Relaxed structures: I41/amd Sn(110) on Cmcm ZrSi2(021)

9 cells of Sn(110) on 4 of ZrSi2(021), with [001] along [31-2]; the film is strained by +4.0% and −1.1% in the plane and −0.7% along its normal. The learned potential PET-MAD placed the film on the substrate, for up to three pairs of terminations. DFT then relaxed up to 6 Å on each side of the interface, with the rest of the substrate held and the rest of the film rigid, and the same atoms of each slab alone.

The interface (Si64Sn54Zr32), relaxed in r2SCAN+rVV10:
150
Lattice="5.523 8.2624 0 -9.2051 8.2624 0 0 0 38.4" pbc="T T F"
Si -1.838 4.925 7.188
Si 1.844 4.925 7.188
Si -3.679 13.188 7.188
Si 0.003 13.188 7.188
Si -7.361 9.341 7.661
Si -3.679 9.341 7.661
Si 0.003 9.341 7.661
Si 3.685 9.341 7.661
Zr -7.362 6.698 8.263
Zr -3.68 6.698 8.263
Zr 0.002 6.698 8.263
Zr 3.684 6.698 8.263
Zr 0 3.138 8.422
Zr -5.524 11.4 8.422
Zr -1.842 11.4 8.422
Zr 1.84 11.4 8.422
Si 0.003 0.389 9.128
Si -5.52 8.651 9.128
Si -1.838 8.651 9.128
Si 1.844 8.651 9.128
Si -5.522 5.122 9.511
Si -1.84 5.122 9.511
Si 1.842 5.122 9.511
Si -3.681 13.384 9.511
Si -1.842 2.916 10.438
Si 1.84 2.916 10.438
Si -3.683 11.179 10.438
Si -0.001 11.178 10.438
Si -7.364 7.768 10.863
Si -3.682 7.768 10.863
Si 0 7.768 10.863
Si 3.682 7.768 10.863
Zr -3.682 5.053 11.525
Zr 0 5.053 11.525
Zr -5.523 13.316 11.525
Zr -1.841 13.316 11.525
Zr -0.001 1.437 11.79
Zr -5.524 9.699 11.79
Zr -1.842 9.699 11.79
Zr 1.84 9.699 11.79
Si -5.523 6.973 12.461
Si -1.841 6.973 12.461
Si 1.841 6.973 12.461
Si -3.682 15.236 12.461
Si -1.841 3.534 12.803
Si 1.841 3.534 12.803
Si -3.682 11.796 12.803
Si 0 11.796 12.803
Si -7.364 9.602 13.761
Si -3.682 9.602 13.761
Si 0 9.602 13.761
Si 3.682 9.602 13.761
Si -3.682 6.163 14.103
Si 0 6.163 14.103
Si 3.682 6.163 14.103
Si -1.841 14.425 14.103
Zr -3.678 3.431 14.795
Zr 0.001 3.424 14.786
Zr -5.53 11.687 14.781
Zr -1.84 11.69 14.789
Zr -5.527 8.083 15.066
Zr -1.839 8.082 15.069
Zr 1.843 8.084 15.064
Zr -3.692 16.342 15.067
Si -5.523 5.367 15.723
Si -1.836 5.359 15.74
Si 1.844 5.359 15.733
Si -3.692 13.621 15.715
Si -1.835 1.903 16.107
Si -7.381 10.16 16.09
Si -3.695 10.166 16.085
Si 0.013 10.159 16.096
Si -7.383 7.973 17.062
Si -3.685 7.989 17.08
Si 0.01 7.978 17.078
Si 3.675 7.983 17.078
Si -3.686 4.527 17.441
Si 0.021 4.525 17.384
Si -5.538 12.77 17.431
Si -1.853 12.788 17.434
Zr -5.562 10.015 18.047
Zr -1.856 9.996 18.042
Zr 0.004 1.757 18.098
Zr 1.857 9.99 18.071
Zr -5.53 6.444 18.304
Zr -1.836 6.455 18.322
Zr 1.844 6.451 18.338
Zr -3.694 14.693 18.318
Si -1.825 3.775 18.826
Si -3.676 11.936 18.828
Si -0.002 11.932 18.775
Si 1.836 3.78 18.945
Si -7.284 8.294 19.404
Si 3.793 8.26 19.427
Si -0.107 8.369 19.419
Si -3.783 8.511 19.411
Sn -0.062 5.486 20.718
Sn -1.846 2.334 20.997
Sn -6.307 10.352 21.025
Sn -4.697 13.082 21.005
Sn -3.863 6.48 21.08
Sn 1.807 8.09 21.24
Sn -1.972 9.626 21.177
Sn -0.134 12.299 21.316
Sn -3.131 15.584 21.411
Sn 1.105 3.609 22.897
Sn -1.396 7.184 22.899
Sn -5.547 8.083 23.038
Sn -3.786 10.969 23.083
Sn -3.07 4.238 23.162
Sn -1.921 13.595 23.199
Sn -0.537 0.964 23.328
Sn 2.987 6.157 23.3
Sn 0.532 9.932 23.285
Sn -5.079 5.366 25.11
Sn 0.899 7.176 25.122
Sn -3.315 8.092 25.077
Sn -5.877 11.7 25.072
Sn -0.765 4.426 25.167
Sn -7.481 9.041 25.189
Sn 2.816 9.9 25.215
Sn -1.569 10.795 25.179
Sn -3.902 14.561 25.207
Sn 0.217 2.456 27.188
Sn 2.058 5.21 27.188
Sn -2.237 6.128 27.188
Sn -6.533 7.046 27.188
Sn 3.899 7.964 27.188
Sn -0.396 8.882 27.188
Sn -4.692 9.8 27.188
Sn 1.445 11.636 27.188
Sn -2.851 12.554 27.188
Sn -1.935 2.905 29.29
Sn -0.094 5.659 29.29
Sn -4.39 6.577 29.29
Sn 1.747 8.413 29.29
Sn -2.549 9.332 29.29
Sn -6.844 10.249 29.29
Sn -0.708 12.086 29.29
Sn -5.003 13.004 29.29
Sn -3.162 15.758 29.29
Sn -0.698 1.073 31.27
Sn 1.143 3.827 31.27
Sn -3.153 4.745 31.27
Sn 2.984 6.581 31.27
Sn -1.312 7.499 31.27
Sn -5.607 8.417 31.27
Sn 0.529 10.253 31.27
Sn -3.766 11.171 31.27
Sn -1.925 13.926 31.27

The strained slab of I41/amd Sn(110) alone (Sn54), relaxed in r2SCAN+rVV10:
54
Lattice="5.523 8.2624 0 -9.2051 8.2624 0 0 0 24" pbc="T T F"
Sn -1.148 5.254 6.972
Sn -5.443 6.173 6.97
Sn 0.695 8.008 6.972
Sn -3.598 8.927 6.971
Sn -7.9 9.842 6.972
Sn 2.534 10.761 6.971
Sn -1.761 11.678 6.972
Sn -6.057 12.595 6.973
Sn -4.218 15.349 6.971
Sn -1.161 1.161 8.858
Sn 0.681 3.917 8.859
Sn -3.615 4.836 8.858
Sn 2.522 6.669 8.859
Sn -1.772 7.59 8.859
Sn -6.066 8.51 8.857
Sn 0.069 10.344 8.86
Sn -4.226 11.263 8.86
Sn -2.386 14.017 8.857
Sn -1.714 3.82 10.981
Sn 0.128 6.575 10.982
Sn -4.168 7.492 10.981
Sn -8.463 8.409 10.979
Sn 1.969 9.329 10.982
Sn -2.328 10.246 10.982
Sn -6.624 11.164 10.981
Sn -0.487 13.001 10.981
Sn -4.782 13.919 10.982
Sn -0.009 2.334 12.985
Sn 1.832 5.088 12.985
Sn -2.464 6.006 12.985
Sn -6.76 6.924 12.985
Sn 3.673 7.842 12.985
Sn -0.623 8.76 12.985
Sn -4.919 9.678 12.985
Sn 1.218 11.514 12.985
Sn -3.078 12.432 12.985
Sn -2.162 2.783 15.086
Sn -0.321 5.537 15.086
Sn -4.616 6.455 15.086
Sn 1.52 8.291 15.086
Sn -2.775 9.209 15.086
Sn -7.071 10.127 15.086
Sn -0.934 11.963 15.086
Sn -5.23 12.882 15.086
Sn -3.389 15.636 15.086
Sn -0.925 0.951 17.066
Sn 0.916 3.705 17.066
Sn -3.379 4.623 17.066
Sn 2.757 6.459 17.066
Sn -1.539 7.377 17.066
Sn -5.834 8.295 17.066
Sn 0.303 10.131 17.066
Sn -3.993 11.049 17.066
Sn -2.152 13.803 17.066
